Relaxed structures: K2GeBr6

In K2GeBr6, every Ge atom was replaced by Si, Ti, Sn or Pb. Each began in the structure of K2GeBr6, and the atoms and the lattice relaxed within its symmetry.

K2GeBr6 (I4/m), relaxed in HSE06 (VASP):
{"group": "I4/m", "cell": {"a": 7.338, "c": 10.877}, "sites": [["Br", "4e", 0, 0, 0.2293], ["Br", "8h", 0.194, 0.2765, 0], ["Ge", "2a", 0, 0, 0], ["K", "4d", 0, 0.5, 0.25]]}

K2GeBr6 (I4/m), relaxed in LDA (GPAW):
{"group": "I4/m", "cell": {"a": 6.823, "c": 10.658}, "sites": [["Br", "4e", 0, 0, 0.2347], ["Br", "8h", 0.2005, 0.702, 0.5], ["Ge", "2a", 0, 0, 0], ["K", "4d", 0, 0.5, 0.25]]}

K2GeBr6 (I4/m), relaxed in LAK (VASP):
{"group": "I4/m", "cell": {"a": 7.16, "c": 10.865}, "sites": [["Br", "4e", 0, 0, 0.2334], ["Br", "8h", 0.197, 0.2892, 0], ["Ge", "2a", 0, 0, 0], ["K", "4d", 0, 0.5, 0.25]]}

K2GeBr6 (I4/m), relaxed in PBEsol+D3 (SIESTA):
{"group": "I4/m", "cell": {"a": 7.043, "c": 10.608}, "sites": [["Br", "4e", 0, 0, 0.2386], ["Br", "8h", 0.2123, 0.2865, 0], ["Ge", "2a", 0, 0, 0], ["K", "4d", 0, 0.5, 0.25]]}

K2SiBr6 (I4/m), relaxed in PBEsol (VASP):
{"group": "I4/m", "cell": {"a": 7.091, "c": 10.541}, "sites": [["Br", "4e", 0, 0, 0.2295], ["Br", "8h", 0.2016, 0.2724, 0], ["K", "4d", 0, 0.5, 0.25], ["Si", "2a", 0, 0, 0]]}

K2SiBr6 (I4/m), relaxed in r2SCAN (VASP):
{"group": "I4/m", "cell": {"a": 7.182, "c": 10.601}, "sites": [["Br", "4e", 0, 0, 0.229], ["Br", "8h", 0.2012, 0.2687, 0], ["K", "4d", 0, 0.5, 0.25], ["Si", "2a", 0, 0, 0]]}

K2SiBr6 (I4/m), relaxed in LDA (GPAW):
{"group": "I4/m", "cell": {"a": 6.831, "c": 10.409}, "sites": [["Br", "4e", 0, 0, 0.2318], ["Br", "8h", 0.2012, 0.2856, 0], ["K", "4d", 0, 0.5, 0.25], ["Si", "2a", 0, 0, 0]]}

K2SiBr6 (I4/m), relaxed in LAK (VASP):
{"group": "I4/m", "cell": {"a": 7.125, "c": 10.628}, "sites": [["Br", "4e", 0, 0, 0.2297], ["Br", "8h", 0.1986, 0.2754, 0], ["K", "4d", 0, 0.5, 0.25], ["Si", "2a", 0, 0, 0]]}

K2TiBr6 (I4/m), relaxed in PBEsol (VASP):
{"group": "I4/m", "cell": {"a": 7.132, "c": 10.684}, "sites": [["Br", "4e", 0, 0, 0.2357], ["Br", "8h", 0.1984, 0.2881, 0], ["K", "4d", 0, 0.5, 0.25], ["Ti", "2a", 0, 0, 0]]}

K2TiBr6 (I4/m), relaxed in r2SCAN (VASP):
{"group": "I4/m", "cell": {"a": 7.233, "c": 10.813}, "sites": [["Br", "4e", 0, 0, 0.2344], ["Br", "8h", 0.1955, 0.2869, 0], ["K", "4d", 0, 0.5, 0.25], ["Ti", "2a", 0, 0, 0]]}

K2TiBr6 (I4/m), relaxed in LDA (GPAW):
{"group": "I4/m", "cell": {"a": 6.874, "c": 10.492}, "sites": [["Br", "4e", 0, 0, 0.2389], ["Br", "8h", 0.1988, 0.2995, 0], ["K", "4d", 0, 0.5, 0.25], ["Ti", "2a", 0, 0, 0]]}

K2TiBr6 (I4/m), relaxed in LAK (VASP):
{"group": "I4/m", "cell": {"a": 7.201, "c": 10.808}, "sites": [["Br", "4e", 0, 0, 0.2362], ["Br", "8h", 0.1942, 0.2923, 0], ["K", "4d", 0, 0.5, 0.25], ["Ti", "2a", 0, 0, 0]]}

K2SnBr6 (I4/m), unstable to distortion according to a learned potential, relaxed in HSE06 (VASP):
{"group": "I4/m", "cell": {"a": 7.497, "c": 11.103}, "sites": [["Br", "4e", 0, 0, 0.2362], ["Br", "8h", 0.1886, 0.293, 0], ["K", "4d", 0, 0.5, 0.25], ["Sn", "2a", 0, 0, 0]]}

K2SnBr6 (I4/m), unstable to distortion according to a learned potential, relaxed in PBEsol (VASP):
{"group": "I4/m", "cell": {"a": 7.249, "c": 10.994}, "sites": [["Br", "4e", 0, 0, 0.2396], ["Br", "8h", 0.1975, 0.302, 0], ["K", "4d", 0, 0.5, 0.25], ["Sn", "2a", 0, 0, 0]]}

K2SnBr6 (I4/m), unstable to distortion according to a learned potential, relaxed in r2SCAN (VASP):
{"group": "I4/m", "cell": {"a": 7.353, "c": 11.059}, "sites": [["Br", "4e", 0, 0, 0.2385], ["Br", "8h", 0.1948, 0.2981, 0], ["K", "4d", 0, 0.5, 0.25], ["Sn", "2a", 0, 0, 0]]}

K2SnBr6 (I4/m), unstable to distortion according to a learned potential, relaxed in LDA (GPAW):
{"group": "I4/m", "cell": {"a": 6.994, "c": 10.798}, "sites": [["Br", "4e", 0, 0, 0.2425], ["Br", "8h", 0.1882, 0.7002, 0.5], ["K", "4d", 0, 0.5, 0.25], ["Sn", "2a", 0, 0, 0]]}

K2SnBr6 (I4/m), unstable to distortion according to a learned potential, relaxed in LAK (VASP):
{"group": "I4/m", "cell": {"a": 7.31, "c": 11.035}, "sites": [["Br", "4e", 0, 0, 0.2403], ["Br", "8h", 0.1943, 0.3028, 0], ["K", "4d", 0, 0.5, 0.25], ["Sn", "2a", 0, 0, 0]]}

K2PbBr6 (I4/m), unstable to distortion according to a learned potential, relaxed in PBEsol (VASP):
{"group": "I4/m", "cell": {"a": 7.203, "c": 11.325}, "sites": [["Br", "4e", 0, 0, 0.2421], ["Br", "8h", 0.1823, 0.7015, 0.5], ["K", "4d", 0, 0.5, 0.25], ["Pb", "2a", 0, 0, 0]]}

K2PbBr6 (I4/m), unstable to distortion according to a learned potential, relaxed in r2SCAN (VASP):
{"group": "I4/m", "cell": {"a": 7.367, "c": 11.315}, "sites": [["Br", "4e", 0, 0, 0.2422], ["Br", "8h", 0.1887, 0.6969, 0.5], ["K", "4d", 0, 0.5, 0.25], ["Pb", "2a", 0, 0, 0]]}

K2PbBr6 (I4/m), unstable to distortion according to a learned potential, relaxed in LDA (GPAW):
{"group": "I4/m", "cell": {"a": 6.963, "c": 11.129}, "sites": [["Br", "4e", 0, 0, 0.2449], ["Br", "8h", 0.1722, 0.7033, 0.5], ["K", "4d", 0, 0.5, 0.25], ["Pb", "2a", 0, 0, 0]]}

K2PbBr6 (I4/m), unstable to distortion according to a learned potential, relaxed in LAK (VASP):
{"group": "I4/m", "cell": {"a": 7.331, "c": 11.332}, "sites": [["Br", "4e", 0, 0, 0.2445], ["Br", "8h", 0.1822, 0.6967, 0.5], ["K", "4d", 0, 0.5, 0.25], ["Pb", "2a", 0, 0, 0]]}

K2PbBr6 (I4/m), unstable to distortion according to a learned potential, relaxed in PBEsol+D3 (SIESTA):
{"group": "I4/m", "cell": {"a": 7.094, "c": 11.251}, "sites": [["Br", "4e", 0, 0, 0.2459], ["Br", "8h", 0.1767, 0.7096, 0.5], ["K", "4d", 0, 0.5, 0.25], ["Pb", "2a", 0, 0, 0]]}

K2SnBr6 (I4/m), held on the lattice of K2GeBr6, relaxed in HSE06 (VASP):
{"group": "I4/m", "cell": {"a": 7.338, "c": 10.873}, "sites": [["Br", "4e", 0, 0, 0.2404], ["Br", "8h", 0.1964, 0.2953, 0], ["K", "4d", 0, 0.5, 0.25], ["Sn", "2a", 0, 0, 0]]}

K2SnBr6 (I4/m), held on the lattice of K2GeBr6, relaxed in PBEsol (VASP):
{"group": "I4/m", "cell": {"a": 7.082, "c": 10.804}, "sites": [["Br", "4e", 0, 0, 0.2431], ["Br", "8h", 0.1929, 0.7023, 0.5], ["K", "4d", 0, 0.5, 0.25], ["Sn", "2a", 0, 0, 0]]}

K2SnBr6 (I4/m), held on the lattice of K2GeBr6, relaxed in r2SCAN (VASP):
{"group": "I4/m", "cell": {"a": 7.198, "c": 10.835}, "sites": [["Br", "4e", 0, 0, 0.2424], ["Br", "8h", 0.1981, 0.7, 0.5], ["K", "4d", 0, 0.5, 0.25], ["Sn", "2a", 0, 0, 0]]}

K2SnBr6 (I4/m), held on the lattice of K2GeBr6, relaxed in LDA (GPAW):
{"group": "I4/m", "cell": {"a": 6.823, "c": 10.658}, "sites": [["Br", "4e", 0, 0, 0.245], ["Br", "8h", 0.1819, 0.703, 0.5], ["K", "4d", 0, 0.5, 0.25], ["Sn", "2a", 0, 0, 0]]}

K2SnBr6 (I4/m), held on the lattice of K2GeBr6, relaxed in LAK (VASP):
{"group": "I4/m", "cell": {"a": 7.16, "c": 10.864}, "sites": [["Br", "4e", 0, 0, 0.2431], ["Br", "8h", 0.1932, 0.6981, 0.5], ["K", "4d", 0, 0.5, 0.25], ["Sn", "2a", 0, 0, 0]]}
